Relaxed surfaces of Gd2Ti2O7 (Fd-3m)

Miller indices refer to the conventional cell with roughly a = 10.2 Å. A slab's termination, or an adsorbate's site, needn't be the most stable one. Unless it was free, the lattice is the bulk crystal's, which may come from another functional.

A (211) slab with NH3 added as an adsorbate (16 Gd, 3 H, 1 N, 56 O and 16 Ti atoms), relaxed in r2SCAN with the first 27 atoms held:
92
Lattice="7.1967 0 0 0 17.6283 0 0 0 23.69" pbc="T T F"
O 5.397 16.924 6.333
Ti 5.397 6.22 6.597
Gd 5.396 14.842 6.747
O 4.048 7.272 6.761
O 6.742 7.276 6.765
O 1.81 12.985 6.915
O 1.798 8.737 7.018
O 3.9 2.448 7.322
O 6.894 2.449 7.321
O 0.156 10.82 7.594
O 3.439 10.814 7.597
Ti 0.101 9.018 7.654
Ti 3.494 9.011 7.652
O 0.084 15.341 7.664
O 3.514 15.344 7.664
Gd 3.74 17.613 7.667
Gd 7.054 17.613 7.667
O 5.397 5.17 8.062
O 5.397 9.246 8.219
Ti 1.8 12.005 8.239
Ti 5.397 2.822 8.312
O 1.799 0.685 8.459
O 1.799 5.169 8.548
Gd 5.392 11.743 8.541
Gd 1.8 2.978 8.633
O 5.398 0.987 8.892
O 5.397 14.099 8.906
O 3.233 8.314 9.35
O 0.366 8.318 9.35
O 0.369 12.775 9.365
O 3.23 12.774 9.367
Ti 0.035 14.649 9.518
Ti 3.564 14.649 9.52
O 3.979 3.46 9.77
O 6.816 3.462 9.77
Gd 0.086 5.798 9.756
Gd 3.509 5.796 9.758
O 3.936 16.682 9.82
O 6.86 16.684 9.819
O 1.799 15.201 10.109
Gd 5.398 8.801 10.456
O 1.8 10.655 10.468
Ti 1.801 8.886 10.626
O 5.396 11.04 10.56
Ti 5.398 17.566 10.646
Gd 1.799 0.129 10.652
O 1.798 2.494 10.933
O 5.397 6.582 10.865
O 1.798 6.846 11.048
O 3.911 14.292 11.374
O 6.885 14.292 11.372
O 3.967 1.074 11.462
O 6.826 1.076 11.463
Ti 7.122 2.985 11.549
Ti 3.676 2.984 11.553
Gd 3.657 11.951 11.743
Gd 7.139 11.952 11.738
O 0.17 9.054 11.79
O 3.43 9.052 11.79
O 0.37 4.812 11.901
O 3.23 4.812 11.901
O 5.397 3.452 12.226
O 5.397 16.634 12.269
Gd 1.796 14.823 12.474
O 1.798 17.028 12.739
Ti 1.797 5.996 12.807
Gd 5.401 5.736 12.864
O 1.798 12.605 12.876
O 5.397 12.811 12.933
Ti 5.394 14.651 12.934
O 0.279 6.878 13.475
O 3.321 6.874 13.475
Ti 0.025 8.845 13.595
Ti 3.571 8.838 13.596
Gd 3.818 17.593 13.613
Gd 6.976 17.593 13.615
O 0.416 2.332 13.664
O 3.187 2.336 13.657
O 3.651 10.705 13.811
O 7.141 10.709 13.81
O 5.397 8.455 13.865
O 3.825 15.199 13.855
O 6.968 15.199 13.854
O 1.796 4.74 14.344
O 1.796 9.002 14.448
Ti 1.802 3.022 14.47
Gd 1.798 11.327 14.68
O 5.396 0.351 14.923
H 0.991 14.177 15.323
H 2.633 14.175 15.317
N 1.813 13.71 15.736
H 1.816 13.966 16.717

A (211) slab with NH3 added as an adsorbate (16 Gd, 3 H, 1 N, 56 O and 16 Ti atoms), relaxed in r2SCAN with the first 27 atoms held:
92
Lattice="7.1967 0 0 0 17.6283 0 0 0 23.69" pbc="T T F"
O 5.397 16.924 6.333
Ti 5.397 6.22 6.597
Gd 5.396 14.842 6.747
O 4.048 7.272 6.761
O 6.742 7.276 6.765
O 1.81 12.985 6.915
O 1.798 8.737 7.018
O 3.9 2.448 7.322
O 6.894 2.449 7.321
O 0.156 10.82 7.594
O 3.439 10.814 7.597
Ti 0.101 9.018 7.654
Ti 3.494 9.011 7.652
O 0.084 15.341 7.664
O 3.514 15.344 7.664
Gd 3.74 17.613 7.667
Gd 7.054 17.613 7.667
O 5.397 5.17 8.062
O 5.397 9.246 8.219
Ti 1.8 12.005 8.239
Ti 5.397 2.822 8.312
O 1.799 0.685 8.459
O 1.799 5.169 8.548
Gd 5.392 11.743 8.541
Gd 1.8 2.978 8.633
O 5.398 0.987 8.892
O 5.397 14.099 8.906
O 0.396 8.392 9.401
O 3.218 8.367 9.395
O 0.369 12.789 9.365
O 3.227 12.792 9.37
Ti 0.024 14.692 9.508
Ti 3.562 14.679 9.539
Gd 3.506 5.988 9.604
O 3.954 3.428 9.681
Gd 0.107 5.853 9.747
O 6.789 3.466 9.775
O 6.808 16.648 9.836
O 3.918 16.708 9.86
O 1.791 15.179 10.107
Gd 5.431 8.81 10.485
O 1.812 10.727 10.453
O 5.402 11.108 10.501
Gd 1.843 0.057 10.629
O 5.405 6.542 10.747
Ti 5.394 17.568 10.745
O 1.787 2.513 10.939
Ti 1.793 8.995 10.964
O 1.769 6.938 11.177
O 6.869 1.043 11.446
Ti 3.611 3.045 11.379
O 3.923 14.267 11.374
O 6.887 14.25 11.395
Gd 7.192 11.923 11.523
Gd 3.628 11.957 11.544
O 3.894 1.092 11.644
Ti 7.061 2.983 11.585
O 3.277 4.923 11.665
O 3.667 9.438 11.784
O 7.177 9.435 11.806
O 0.326 4.828 11.896
O 5.298 3.411 12.167
O 5.447 16.653 12.336
Gd 1.728 14.671 12.64
O 1.786 16.847 12.644
Ti 1.85 5.745 12.836
Gd 5.335 5.674 12.765
O 5.414 12.678 12.922
Ti 5.447 14.548 12.924
O 1.8 12.294 13.001
O 5.444 8.012 13.094
O 1.829 9.034 13.159
O 0.114 2.449 13.547
Ti 0.011 8.481 13.533
Ti 3.691 8.559 13.493
Gd 7.173 0.112 13.606
O 3.299 6.721 13.643
O 0.416 6.662 13.74
Gd 3.706 17.393 13.721
O 6.964 15.131 13.846
O 3.836 15.151 13.833
O 2.253 4.182 13.899
Gd 1.81 10.764 14.642
O 2.074 1.075 14.705
Ti 1.447 2.78 14.715
O 3.661 9.72 14.846
O 0.016 9.621 14.898
O 5.429 0.469 15.028
H 5.448 1.243 15.598
N 0.767 3.212 16.462
H 0.551 4.147 16.784
H 0.687 2.568 17.236

A (211) slab with NH3 added as an adsorbate (16 Gd, 3 H, 1 N, 56 O and 16 Ti atoms), relaxed in r2SCAN with the first 27 atoms held:
92
Lattice="7.1967 0 0 0 17.6283 0 0 0 23.69" pbc="T T F"
O 5.397 16.924 6.333
Ti 5.397 6.22 6.597
Gd 5.396 14.842 6.747
O 4.048 7.272 6.761
O 6.742 7.276 6.765
O 1.81 12.985 6.915
O 1.798 8.737 7.018
O 3.9 2.448 7.322
O 6.894 2.449 7.321
O 0.156 10.82 7.594
O 3.439 10.814 7.597
Ti 0.101 9.018 7.654
Ti 3.494 9.011 7.652
O 0.084 15.341 7.664
O 3.514 15.344 7.664
Gd 3.74 17.613 7.667
Gd 7.054 17.613 7.667
O 5.397 5.17 8.062
O 5.397 9.246 8.219
Ti 1.8 12.005 8.239
Ti 5.397 2.822 8.312
O 1.799 0.685 8.459
O 1.799 5.169 8.548
Gd 5.392 11.743 8.541
Gd 1.8 2.978 8.633
O 5.398 0.987 8.892
O 5.397 14.099 8.906
O 0.379 8.372 9.397
O 3.203 8.385 9.398
O 0.372 12.794 9.367
O 3.23 12.788 9.367
Ti 0.036 14.679 9.537
Ti 3.575 14.692 9.51
Gd 0.091 5.99 9.601
O 6.842 3.424 9.681
O 4.007 3.464 9.776
Gd 3.487 5.859 9.751
O 3.987 16.648 9.838
O 6.878 16.71 9.859
O 1.807 15.179 10.107
Gd 5.36 8.81 10.485
O 1.785 10.727 10.453
O 5.392 11.108 10.5
Gd 1.758 0.055 10.629
O 5.391 6.542 10.747
Ti 5.404 17.568 10.745
O 1.813 2.512 10.94
Ti 1.798 8.992 10.967
O 1.827 6.94 11.173
O 3.926 1.042 11.448
Ti 7.186 3.045 11.38
O 3.907 14.249 11.395
O 6.87 14.268 11.372
Gd 3.601 11.919 11.525
Gd 7.168 11.956 11.54
O 6.9 1.092 11.644
Ti 3.735 2.983 11.582
O 0.319 4.925 11.66
O 3.616 9.432 11.807
O 7.123 9.437 11.786
O 3.273 4.828 11.896
O 5.497 3.409 12.166
O 5.348 16.653 12.336
Gd 1.867 14.669 12.641
O 1.813 16.845 12.645
Ti 1.745 5.738 12.84
Gd 5.461 5.673 12.764
O 5.381 12.676 12.921
Ti 5.348 14.545 12.922
O 1.796 12.292 13.001
O 5.347 8.008 13.098
O 1.765 9.034 13.158
Ti 3.584 8.48 13.533
Ti 7.101 8.556 13.494
Gd 3.625 0.107 13.605
O 3.489 2.449 13.554
O 0.296 6.719 13.641
O 3.175 6.661 13.741
Gd 7.088 17.388 13.721
O 3.831 15.131 13.844
O 6.96 15.148 13.831
O 1.345 4.181 13.888
Gd 1.784 10.763 14.642
O 1.52 1.076 14.707
Ti 2.15 2.777 14.712
O 7.132 9.715 14.849
O 3.578 9.62 14.898
O 5.368 0.457 15.027
H 5.346 1.224 15.606
N 2.817 3.211 16.463
H 3.069 4.138 16.777
H 2.893 2.565 17.236

A (211) slab (16 Gd, 56 O and 16 Ti atoms), relaxed in r2SCAN with the first 27 atoms held:
88
Lattice="7.1967 0 0 0 17.6283 0 0 0 23.69" pbc="T T F"
O 5.397 16.924 6.333
Ti 5.397 6.22 6.597
Gd 5.396 14.842 6.747
O 4.048 7.272 6.761
O 6.742 7.276 6.765
O 1.81 12.985 6.915
O 1.798 8.737 7.018
O 3.9 2.448 7.322
O 6.894 2.449 7.321
O 0.156 10.82 7.594
O 3.439 10.814 7.597
Ti 0.101 9.018 7.654
Ti 3.494 9.011 7.652
O 0.084 15.341 7.664
O 3.514 15.344 7.664
Gd 3.74 17.613 7.667
Gd 7.054 17.613 7.667
O 5.397 5.17 8.062
O 5.397 9.246 8.219
Ti 1.8 12.005 8.239
Ti 5.397 2.822 8.312
O 1.799 0.685 8.459
O 1.799 5.169 8.548
Gd 5.392 11.743 8.541
Gd 1.8 2.978 8.633
O 5.398 0.987 8.892
O 5.397 14.099 8.906
O 0.381 8.362 9.396
O 3.202 8.375 9.4
O 0.37 12.794 9.365
O 3.23 12.789 9.362
Ti 0.036 14.685 9.532
Ti 3.573 14.698 9.518
Gd 0.073 5.97 9.585
O 6.841 3.431 9.678
Gd 3.489 5.877 9.729
O 4.006 3.479 9.759
O 3.975 16.663 9.845
O 6.878 16.711 9.856
O 1.803 15.184 10.1
O 1.786 10.73 10.434
Gd 5.365 8.817 10.488
O 5.39 11.105 10.499
Gd 1.762 0.049 10.665
O 5.389 6.541 10.739
Ti 5.41 17.564 10.754
O 1.819 2.526 10.948
Ti 1.798 9.032 10.962
O 1.828 6.93 11.182
Ti 7.172 3.022 11.377
O 3.896 14.252 11.389
O 6.88 14.267 11.376
O 3.948 1.071 11.48
Ti 3.744 2.977 11.528
Gd 3.612 11.954 11.533
Gd 7.156 11.977 11.545
O 6.884 1.119 11.622
O 0.323 4.924 11.664
O 3.61 9.431 11.803
O 7.134 9.44 11.783
O 3.256 4.829 11.884
O 5.486 3.428 12.154
O 5.378 16.606 12.298
Gd 1.829 14.694 12.645
Ti 1.754 5.796 12.748
O 1.783 16.842 12.659
Gd 5.471 5.674 12.753
O 5.378 12.662 12.903
Ti 5.358 14.553 12.936
O 1.792 12.277 12.997
O 5.353 8.012 13.086
O 1.768 9.03 13.159
Ti 3.589 8.482 13.53
Ti 7.107 8.556 13.494
O 3.495 2.533 13.599
O 0.304 6.715 13.637
Gd 3.706 0.014 13.684
O 3.182 6.656 13.734
O 3.828 15.122 13.844
Gd 7.02 17.402 13.83
O 1.284 4.145 13.922
O 6.934 15.096 13.863
Ti 2.158 2.803 14.645
Gd 1.788 10.767 14.637
O 1.494 1.173 14.76
O 5.334 0.372 14.902
O 3.584 9.617 14.895
O 7.137 9.707 14.852
